Relaxed structures from a DFT study of CF2 adsorbed on Si(100)-(2×1), with one OH and one H on each dimer, and every OH on the same side of the row

They can include metastable forms and reference structures, such as a clean host or a free molecule. Learned potentials proposed many of the starting structures, and made any amorphous part.

A slab (CF2H24O4Si56), relaxed in r2SCAN+rVV10 with the first 32 atoms held:
87
Lattice="10.8715 0 0 0 10.8715 0 0 0 28" pbc="T T F"
H 0.806 0.806 5.006
H 6.239 0.804 5
H 1.912 1.912 5.006
H 7.35 1.914 5
H 3.524 3.524 5.006
H 8.957 3.522 5
H 4.63 4.63 5.006
H 10.068 4.632 5
H 0.804 6.239 5
H 6.242 6.242 5.006
H 7.348 7.348 5.006
H 1.914 7.35 5
H 3.522 8.957 5
H 8.959 8.959 5.006
H 4.632 10.068 5
H 10.066 10.066 5.006
Si 0 0 5.928
Si 5.436 0 5.928
Si 2.718 2.718 5.928
Si 8.154 2.718 5.928
Si 0 5.436 5.928
Si 5.436 5.436 5.928
Si 2.718 8.154 5.928
Si 8.154 8.154 5.928
Si 4.077 1.359 7.287
Si 9.513 1.359 7.287
Si 1.359 4.077 7.287
Si 6.795 4.077 7.287
Si 4.077 6.795 7.287
Si 9.513 6.795 7.287
Si 1.359 9.513 7.287
Si 6.795 9.513 7.287
Si 8.13 0.023 8.643
Si 5.456 2.701 8.645
Si 10.848 2.743 8.64
Si 8.171 5.417 8.646
Si 2.696 5.458 8.644
Si 0.025 8.131 8.643
Si 5.416 8.175 8.644
Si 2.742 10.845 8.643
Si 1.361 1.363 9.911
Si 4.077 4.083 9.929
Si 6.788 6.793 9.932
Si 9.512 9.51 9.918
Si 6.794 1.362 10.078
Si 9.512 4.08 10.076
Si 1.362 6.795 10.082
Si 4.079 9.506 10.08
Si 0.007 -0.001 11.225
Si 2.727 2.704 11.237
Si 8.169 8.141 11.244
Si 5.43 5.438 11.264
Si 8.151 2.725 11.473
Si 0.009 5.426 11.474
Si 2.733 8.138 11.485
Si 5.441 10.866 11.471
Si 9.585 1.291 12.707
Si 4.016 1.419 12.724
Si 1.439 3.997 12.716
Si 6.728 4.148 12.735
Si 9.447 6.838 12.733
Si 6.867 9.431 12.713
Si 1.307 9.59 12.7
Si 4.141 6.715 12.777
Si 2.217 0.503 13.934
Si 0.497 2.209 13.936
Si 4.945 3.2 13.947
Si 10.366 8.676 13.872
Si 8.647 10.377 13.928
Si 3.224 4.889 13.985
Si 7.649 5.936 13.963
Si 5.942 7.661 13.973
H 2.574 0.126 15.336
H 5.316 2.82 15.342
H 8.017 5.547 15.355
O 10.832 2.573 15.47
O 5.462 8.114 15.492
O 8.183 10.742 15.485
O 2.817 5.128 15.573
F 1.258 7.545 15.639
C 0.055 8.256 15.677
H 2.333 5.934 15.78
H 8.643 0.606 15.903
H 0.533 3.143 15.993
H 6.051 8.712 15.964
F 10.026 7.45 16.321
H 0.241 9.123 16.322

A slab (CF2H24O4Si56), relaxed in r2SCAN+rVV10 with the first 32 atoms held:
87
Lattice="10.8715 0 0 0 10.8715 0 0 0 28" pbc="T T F"
H 0.806 0.806 5.006
H 6.239 0.804 5
H 1.912 1.912 5.006
H 7.35 1.914 5
H 3.524 3.524 5.006
H 8.957 3.522 5
H 4.63 4.63 5.006
H 10.068 4.632 5
H 0.804 6.239 5
H 6.242 6.242 5.006
H 7.348 7.348 5.006
H 1.914 7.35 5
H 3.522 8.957 5
H 8.959 8.959 5.006
H 4.632 10.068 5
H 10.066 10.066 5.006
Si 0 0 5.928
Si 5.436 0 5.928
Si 2.718 2.718 5.928
Si 8.154 2.718 5.928
Si 0 5.436 5.928
Si 5.436 5.436 5.928
Si 2.718 8.154 5.928
Si 8.154 8.154 5.928
Si 4.077 1.359 7.287
Si 9.513 1.359 7.287
Si 1.359 4.077 7.287
Si 6.795 4.077 7.287
Si 4.077 6.795 7.287
Si 9.513 6.795 7.287
Si 1.359 9.513 7.287
Si 6.795 9.513 7.287
Si 8.13 0.022 8.644
Si 5.453 2.693 8.644
Si 10.85 2.743 8.644
Si 8.18 5.417 8.643
Si 2.695 5.457 8.644
Si 0.019 8.127 8.643
Si 5.414 8.178 8.644
Si 2.742 10.856 8.643
Si 1.364 1.368 9.924
Si 4.067 4.069 9.924
Si 6.802 6.801 9.92
Si 9.506 9.505 9.921
Si 6.791 1.357 10.079
Si 9.517 4.083 10.081
Si 1.355 6.79 10.08
Si 4.08 9.519 10.077
Si 5.46 5.411 11.217
Si 0.02 10.849 11.218
Si 2.712 2.721 11.269
Si 8.153 8.153 11.261
Si 5.438 -0.001 11.488
Si 8.158 2.715 11.464
Si 0.007 5.431 11.495
Si 2.719 8.154 11.461
Si 9.593 1.271 12.672
Si 4.008 1.426 12.739
Si 6.736 4.137 12.726
Si 4.158 6.71 12.665
Si 9.449 6.865 12.74
Si 1.3 9.576 12.724
Si 1.415 4.001 12.78
Si 6.859 9.444 12.759
Si 2.213 0.498 13.945
Si 4.939 3.222 13.942
Si 3.244 4.95 13.931
Si 7.653 5.934 13.94
Si 5.913 7.62 13.934
Si 10.371 8.669 13.938
Si 8.667 10.389 13.943
Si 0.463 2.176 13.966
H 2.578 0.116 15.343
H 5.305 2.871 15.348
H 8.004 5.567 15.347
H 10.742 8.325 15.344
O 10.737 2.459 15.479
O 2.845 5.474 15.474
O 5.298 7.92 15.459
O 8.223 10.853 15.477
H 3.419 6.171 15.818
H 8.778 0.667 15.866
H 0.28 3.194 15.988
H 5.827 8.479 16.036
F 0.291 5.939 16.619
C 0.876 4.807 16.865
F 1.571 4.991 17.947

A slab (CF2H24O4Si56), relaxed in r2SCAN+rVV10 with the first 32 atoms held:
87
Lattice="10.8715 0 0 0 10.8715 0 0 0 28" pbc="T T F"
H 0.806 0.806 5.006
H 6.239 0.804 5
H 1.912 1.912 5.006
H 7.35 1.914 5
H 3.524 3.524 5.006
H 8.957 3.522 5
H 4.63 4.63 5.006
H 10.068 4.632 5
H 0.804 6.239 5
H 6.242 6.242 5.006
H 7.348 7.348 5.006
H 1.914 7.35 5
H 3.522 8.957 5
H 8.959 8.959 5.006
H 4.632 10.068 5
H 10.066 10.066 5.006
Si 0 0 5.928
Si 5.436 0 5.928
Si 2.718 2.718 5.928
Si 8.154 2.718 5.928
Si 0 5.436 5.928
Si 5.436 5.436 5.928
Si 2.718 8.154 5.928
Si 8.154 8.154 5.928
Si 4.077 1.359 7.287
Si 9.513 1.359 7.287
Si 1.359 4.077 7.287
Si 6.795 4.077 7.287
Si 4.077 6.795 7.287
Si 9.513 6.795 7.287
Si 1.359 9.513 7.287
Si 6.795 9.513 7.287
Si 8.132 0.024 8.645
Si 5.463 2.699 8.643
Si 10.848 2.74 8.644
Si 8.172 5.41 8.643
Si 2.696 5.46 8.644
Si 0.024 8.138 8.644
Si 5.412 8.176 8.644
Si 2.735 10.847 8.644
Si 1.35 1.351 9.924
Si 4.084 4.083 9.919
Si 6.788 6.788 9.92
Si 9.518 9.521 9.925
Si 6.8 1.364 10.081
Si 9.508 4.072 10.08
Si 1.363 6.802 10.078
Si 4.073 9.511 10.079
Si 2.743 2.694 11.217
Si 8.174 8.13 11.22
Si 10.866 0.005 11.269
Si 5.436 5.435 11.259
Si 8.16 2.713 11.495
Si 0.001 5.437 11.461
Si 2.72 8.154 11.488
Si 5.44 10.869 11.465
Si 4.018 1.42 12.727
Si 1.441 3.993 12.665
Si 6.73 4.146 12.737
Si 9.453 6.857 12.726
Si 6.875 9.424 12.672
Si 1.289 9.58 12.739
Si 9.569 1.284 12.78
Si 4.143 6.727 12.756
Si 2.22 0.504 13.943
Si 0.527 2.234 13.932
Si 4.933 3.219 13.94
Si 3.196 4.907 13.933
Si 7.655 5.946 13.94
Si 5.951 7.669 13.945
Si 10.365 8.653 13.946
Si 8.616 10.332 13.966
H 2.585 0.155 15.349
H 5.286 2.854 15.347
H 8.025 5.589 15.343
H 10.733 8.272 15.344
O 0.134 2.762 15.475
O 2.585 5.217 15.457
O 5.505 8.134 15.478
O 8.014 10.621 15.476
H 0.705 3.464 15.813
H 6.056 8.825 15.862
H 8.442 0.473 15.989
H 3.114 5.787 16.024
C 9.128 2.015 16.946
F 8.588 3.193 16.882
F 9.913 2.037 17.981

A slab (CF2H24O4Si56), relaxed in r2SCAN+rVV10 with the first 32 atoms held:
87
Lattice="10.8715 0 0 0 10.8715 0 0 0 28" pbc="T T F"
H 0.806 0.806 5.006
H 6.239 0.804 5
H 1.912 1.912 5.006
H 7.35 1.914 5
H 3.524 3.524 5.006
H 8.957 3.522 5
H 4.63 4.63 5.006
H 10.068 4.632 5
H 0.804 6.239 5
H 6.242 6.242 5.006
H 7.348 7.348 5.006
H 1.914 7.35 5
H 3.522 8.957 5
H 8.959 8.959 5.006
H 4.632 10.068 5
H 10.066 10.066 5.006
Si 0 0 5.928
Si 5.436 0 5.928
Si 2.718 2.718 5.928
Si 8.154 2.718 5.928
Si 0 5.436 5.928
Si 5.436 5.436 5.928
Si 2.718 8.154 5.928
Si 8.154 8.154 5.928
Si 4.077 1.359 7.287
Si 9.513 1.359 7.287
Si 1.359 4.077 7.287
Si 6.795 4.077 7.287
Si 4.077 6.795 7.287
Si 9.513 6.795 7.287
Si 1.359 9.513 7.287
Si 6.795 9.513 7.287
Si 8.132 0.024 8.644
Si 5.459 2.702 8.644
Si 10.848 2.74 8.644
Si 8.172 5.411 8.643
Si 2.696 5.459 8.645
Si 0.026 8.134 8.643
Si 5.412 8.176 8.644
Si 2.736 10.847 8.644
Si 1.353 1.354 9.923
Si 4.081 4.084 9.926
Si 6.786 6.787 9.921
Si 9.52 9.519 9.919
Si 6.798 1.366 10.078
Si 9.509 4.075 10.079
Si 1.363 6.799 10.081
Si 4.072 9.509 10.079
Si 2.736 2.698 11.227
Si 8.177 8.13 11.217
Si -0.001 -0.001 11.259
Si 5.432 5.439 11.264
Si 5.436 0.001 11.461
Si 8.157 2.717 11.488
Si 0.004 5.432 11.467
Si 2.724 8.149 11.491
Si 4.016 1.421 12.729
Si 1.435 3.99 12.684
Si 6.726 4.144 12.737
Si 9.452 6.856 12.725
Si 6.875 9.429 12.665
Si 1.294 9.581 12.736
Si 9.577 1.288 12.757
Si 4.134 6.718 12.769
Si 2.219 0.506 13.943
Si 4.931 3.218 13.943
Si 7.655 5.941 13.941
Si 5.957 7.668 13.926
Si 10.37 8.652 13.94
Si 8.631 10.338 13.934
Si 0.512 2.228 13.95
Si 3.185 4.9 13.964
H 2.589 0.141 15.345
H 5.297 2.844 15.344
H 8.023 5.59 15.347
H 10.722 8.286 15.345
O 0.058 2.684 15.484
O 2.6 5.203 15.479
O 5.551 8.19 15.469
O 8.016 10.641 15.458
H 6.111 8.901 15.806
H 0.609 3.368 15.882
H 8.549 0.322 16.037
H 3.207 5.709 16.066
C 4.522 6.678 17.166
F 5.691 6.239 17.532
F 4.273 7.7 17.928

A slab (CF2H24O4Si56), relaxed in r2SCAN+rVV10 with the first 32 atoms held:
87
Lattice="10.8715 0 0 0 10.8715 0 0 0 28" pbc="T T F"
H 0.806 0.806 5.006
H 6.239 0.804 5
H 1.912 1.912 5.006
H 7.35 1.914 5
H 3.524 3.524 5.006
H 8.957 3.522 5
H 4.63 4.63 5.006
H 10.068 4.632 5
H 0.804 6.239 5
H 6.242 6.242 5.006
H 7.348 7.348 5.006
H 1.914 7.35 5
H 3.522 8.957 5
H 8.959 8.959 5.006
H 4.632 10.068 5
H 10.066 10.066 5.006
Si 0 0 5.928
Si 5.436 0 5.928
Si 2.718 2.718 5.928
Si 8.154 2.718 5.928
Si 0 5.436 5.928
Si 5.436 5.436 5.928
Si 2.718 8.154 5.928
Si 8.154 8.154 5.928
Si 4.077 1.359 7.287
Si 9.513 1.359 7.287
Si 1.359 4.077 7.287
Si 6.795 4.077 7.287
Si 4.077 6.795 7.287
Si 9.513 6.795 7.287
Si 1.359 9.513 7.287
Si 6.795 9.513 7.287
Si 8.131 0.023 8.643
Si 5.455 2.701 8.645
Si 10.848 2.743 8.64
Si 8.171 5.418 8.646
Si 2.696 5.458 8.644
Si 0.025 8.13 8.643
Si 5.416 8.175 8.644
Si 2.742 10.846 8.643
Si 1.362 1.363 9.912
Si 4.076 4.083 9.93
Si 6.789 6.794 9.933
Si 9.512 9.509 9.917
Si 6.793 1.362 10.077
Si 9.513 4.081 10.075
Si 1.363 6.794 10.082
Si 4.078 9.506 10.08
Si 2.725 2.706 11.239
Si 8.168 8.143 11.245
Si 0.009 10.868 11.224
Si 5.431 5.437 11.263
Si 8.152 2.725 11.469
Si 0.01 5.427 11.476
Si 2.733 8.137 11.486
Si 5.441 10.865 11.471
Si 9.585 1.291 12.699
Si 4.016 1.419 12.723
Si 1.439 3.999 12.723
Si 6.73 4.148 12.733
Si 9.446 6.84 12.734
Si 6.866 9.433 12.716
Si 1.307 9.588 12.704
Si 4.143 6.714 12.776
Si 2.218 0.504 13.934
Si 0.495 2.205 13.935
Si 4.949 3.198 13.945
Si 10.361 8.681 13.874
Si 8.645 10.384 13.925
Si 3.23 4.887 13.987
Si 7.65 5.935 13.962
Si 5.942 7.659 13.973
H 2.575 0.13 15.336
H 5.319 2.817 15.341
H 8.019 5.544 15.353
O 10.819 2.558 15.469
O 5.459 8.109 15.493
O 8.186 10.76 15.481
O 2.84 5.123 15.578
F 1.142 7.441 15.677
C 0.014 8.265 15.689
H 2.347 5.922 15.792
H 8.656 0.619 15.896
H 0.522 3.116 16.003
H 6.055 8.69 15.975
H 0.279 9.128 16.309
F 9.91 7.569 16.351

A slab (CF2H24O4Si56), relaxed in r2SCAN+rVV10 with the first 32 atoms held:
87
Lattice="10.8715 0 0 0 10.8715 0 0 0 28" pbc="T T F"
H 0.806 0.806 5.006
H 6.239 0.804 5
H 1.912 1.912 5.006
H 7.35 1.914 5
H 3.524 3.524 5.006
H 8.957 3.522 5
H 4.63 4.63 5.006
H 10.068 4.632 5
H 0.804 6.239 5
H 6.242 6.242 5.006
H 7.348 7.348 5.006
H 1.914 7.35 5
H 3.522 8.957 5
H 8.959 8.959 5.006
H 4.632 10.068 5
H 10.066 10.066 5.006
Si 0 0 5.928
Si 5.436 0 5.928
Si 2.718 2.718 5.928
Si 8.154 2.718 5.928
Si 0 5.436 5.928
Si 5.436 5.436 5.928
Si 2.718 8.154 5.928
Si 8.154 8.154 5.928
Si 4.077 1.359 7.287
Si 9.513 1.359 7.287
Si 1.359 4.077 7.287
Si 6.795 4.077 7.287
Si 4.077 6.795 7.287
Si 9.513 6.795 7.287
Si 1.359 9.513 7.287
Si 6.795 9.513 7.287
Si 8.13 0.022 8.644
Si 5.454 2.693 8.643
Si 10.85 2.742 8.645
Si 8.181 5.417 8.643
Si 2.695 5.458 8.644
Si 0.018 8.129 8.643
Si 5.414 8.178 8.644
Si 2.741 10.856 8.644
Si 1.363 1.367 9.926
Si 4.068 4.069 9.922
Si 6.803 6.801 9.918
Si 9.506 9.508 9.922
Si 6.791 1.357 10.08
Si 9.517 4.081 10.082
Si 1.354 6.791 10.079
Si 4.08 9.52 10.078
Si 5.461 5.411 11.215
Si 0.019 10.851 11.225
Si 2.713 2.722 11.267
Si 8.153 8.153 11.259
Si 5.439 -0.001 11.489
Si 8.158 2.714 11.467
Si 0.006 5.431 11.492
Si 2.718 8.155 11.46
Si 9.59 1.271 12.682
Si 4.007 1.427 12.738
Si 6.734 4.137 12.726
Si 4.159 6.71 12.661
Si 9.447 6.863 12.735
Si 1.298 9.574 12.728
Si 1.415 4.002 12.774
Si 6.859 9.443 12.759
Si 2.212 0.5 13.944
Si 4.936 3.224 13.942
Si 3.241 4.953 13.927
Si 7.652 5.935 13.939
Si 5.913 7.619 13.932
Si 10.373 8.659 13.942
Si 8.668 10.383 13.95
Si 0.465 2.181 13.966
H 2.579 0.123 15.343
H 5.301 2.873 15.349
H 8.005 5.57 15.346
H 10.744 8.294 15.344
O 10.746 2.48 15.479
O 2.844 5.489 15.467
O 5.296 7.92 15.457
O 8.219 10.843 15.483
H 3.408 6.203 15.796
H 8.768 0.66 15.874
H 5.827 8.474 16.035
H 0.44 3.045 16.052
C 1.57 4.192 17.166
F 1.173 5.299 17.714
F 2.668 3.865 17.781

A slab (CF2H24O4Si56), relaxed in r2SCAN+rVV10 with the first 32 atoms held:
87
Lattice="10.8715 0 0 0 10.8715 0 0 0 28" pbc="T T F"
H 0.806 0.806 5.006
H 6.239 0.804 5
H 1.912 1.912 5.006
H 7.35 1.914 5
H 3.524 3.524 5.006
H 8.957 3.522 5
H 4.63 4.63 5.006
H 10.068 4.632 5
H 0.804 6.239 5
H 6.242 6.242 5.006
H 7.348 7.348 5.006
H 1.914 7.35 5
H 3.522 8.957 5
H 8.959 8.959 5.006
H 4.632 10.068 5
H 10.066 10.066 5.006
Si 0 0 5.928
Si 5.436 0 5.928
Si 2.718 2.718 5.928
Si 8.154 2.718 5.928
Si 0 5.436 5.928
Si 5.436 5.436 5.928
Si 2.718 8.154 5.928
Si 8.154 8.154 5.928
Si 4.077 1.359 7.287
Si 9.513 1.359 7.287
Si 1.359 4.077 7.287
Si 6.795 4.077 7.287
Si 4.077 6.795 7.287
Si 9.513 6.795 7.287
Si 1.359 9.513 7.287
Si 6.795 9.513 7.287
Si 8.132 0.024 8.645
Si 5.462 2.699 8.643
Si 10.848 2.74 8.644
Si 8.172 5.411 8.643
Si 2.696 5.46 8.644
Si 0.024 8.137 8.644
Si 5.413 8.176 8.644
Si 2.736 10.847 8.643
Si 1.351 1.351 9.922
Si 4.083 4.083 9.919
Si 6.789 6.79 9.922
Si 9.517 9.519 9.925
Si 6.799 1.363 10.081
Si 9.508 4.073 10.079
Si 1.362 6.801 10.079
Si 4.074 9.51 10.079
Si 2.741 2.694 11.218
Si 8.172 8.133 11.227
Si 10.868 0.002 11.264
Si 5.436 5.434 11.258
Si 8.16 2.713 11.491
Si 0 5.436 11.463
Si 2.722 8.152 11.488
Si 5.44 10.868 11.467
Si 4.017 1.42 12.726
Si 1.44 3.993 12.669
Si 6.73 4.145 12.735
Si 9.452 6.856 12.729
Si 6.872 9.425 12.685
Si 1.291 9.579 12.736
Si 9.57 1.281 12.768
Si 4.143 6.724 12.756
Si 2.221 0.503 13.941
Si 0.522 2.228 13.927
Si 4.935 3.216 13.939
Si 3.198 4.903 13.934
Si 7.655 5.941 13.943
Si 5.949 7.663 13.95
Si 10.367 8.654 13.943
Si 8.621 10.336 13.963
H 2.589 0.15 15.346
H 5.288 2.851 15.345
H 8.023 5.576 15.345
H 10.733 8.281 15.345
O 0.113 2.741 15.473
O 2.59 5.21 15.461
O 5.494 8.117 15.483
O 8.04 10.642 15.48
H 0.673 3.45 15.815
H 6.044 8.801 15.882
H 3.126 5.769 16.032
H 8.652 0.27 16.065
C 9.977 1.225 17.173
F 0.277 0.787 17.53
F 9.732 2.245 17.938

A slab (CF2H24O4Si56), relaxed in r2SCAN+rVV10 with the first 32 atoms held:
87
Lattice="10.8715 0 0 0 10.8715 0 0 0 28" pbc="T T F"
H 0.806 0.806 5.006
H 6.239 0.804 5
H 1.912 1.912 5.006
H 7.35 1.914 5
H 3.524 3.524 5.006
H 8.957 3.522 5
H 4.63 4.63 5.006
H 10.068 4.632 5
H 0.804 6.239 5
H 6.242 6.242 5.006
H 7.348 7.348 5.006
H 1.914 7.35 5
H 3.522 8.957 5
H 8.959 8.959 5.006
H 4.632 10.068 5
H 10.066 10.066 5.006
Si 0 0 5.928
Si 5.436 0 5.928
Si 2.718 2.718 5.928
Si 8.154 2.718 5.928
Si 0 5.436 5.928
Si 5.436 5.436 5.928
Si 2.718 8.154 5.928
Si 8.154 8.154 5.928
Si 4.077 1.359 7.287
Si 9.513 1.359 7.287
Si 1.359 4.077 7.287
Si 6.795 4.077 7.287
Si 4.077 6.795 7.287
Si 9.513 6.795 7.287
Si 1.359 9.513 7.287
Si 6.795 9.513 7.287
Si 8.132 0.024 8.644
Si 5.458 2.701 8.645
Si 10.848 2.741 8.644
Si 8.172 5.412 8.643
Si 2.696 5.459 8.645
Si 0.026 8.133 8.642
Si 5.413 8.175 8.644
Si 2.738 10.847 8.643
Si 1.353 1.353 9.918
Si 4.077 4.082 9.928
Si 6.788 6.79 9.923
Si 9.516 9.514 9.918
Si 6.797 1.366 10.078
Si 9.509 4.077 10.08
Si 1.362 6.797 10.082
Si 4.075 9.51 10.079
Si 2.729 2.697 11.229
Si 8.173 8.134 11.225
Si 0.003 10.864 11.248
Si 5.438 5.434 11.262
Si 5.439 -0.001 11.465
Si 8.156 2.719 11.486
Si -0.001 5.436 11.472
Si 2.722 8.151 11.487
Si 9.581 1.283 12.736
Si 4.014 1.418 12.724
Si 1.421 3.984 12.694
Si 6.731 4.149 12.744
Si 9.446 6.857 12.733
Si 6.877 9.432 12.681
Si 1.293 9.58 12.733
Si 4.151 6.733 12.758
Si 2.222 0.501 13.943
Si 4.941 3.204 13.946
Si 3.212 4.891 13.906
Si 10.37 8.654 13.942
Si 8.639 10.35 13.937
Si 0.502 2.208 13.952
Si 7.652 5.945 13.958
Si 5.956 7.677 13.953
H 2.592 0.135 15.344
H 5.284 2.832 15.348
H 10.731 8.288 15.345
O 2.606 5.222 15.449
H 8.027 5.583 15.357
O 10.856 2.609 15.479
O 5.483 8.173 15.466
O 8.052 10.688 15.459
H 6.052 8.828 15.887
H 8.592 0.385 16.018
H 0.541 3.214 15.979
H 3.46 6.974 16.137
C 3.268 5.93 16.401
F 4.473 5.342 16.674
F 2.538 5.876 17.536
